Relaxed crystal structures

TlP (F-43m), relaxed in HSE06+D3:
{"group": "F-43m", "cell": {"a": 5.938}, "sites": [["Tl", "4a", 0, 0, 0], ["P", "4c", 0.25, 0.25, 0.25]]}

ScP (F-43m), relaxed in HSEsol:
{"group": "F-43m", "cell": {"a": 5.879}, "sites": [["Sc", "4a", 0, 0, 0], ["P", "4c", 0.25, 0.25, 0.25]]}
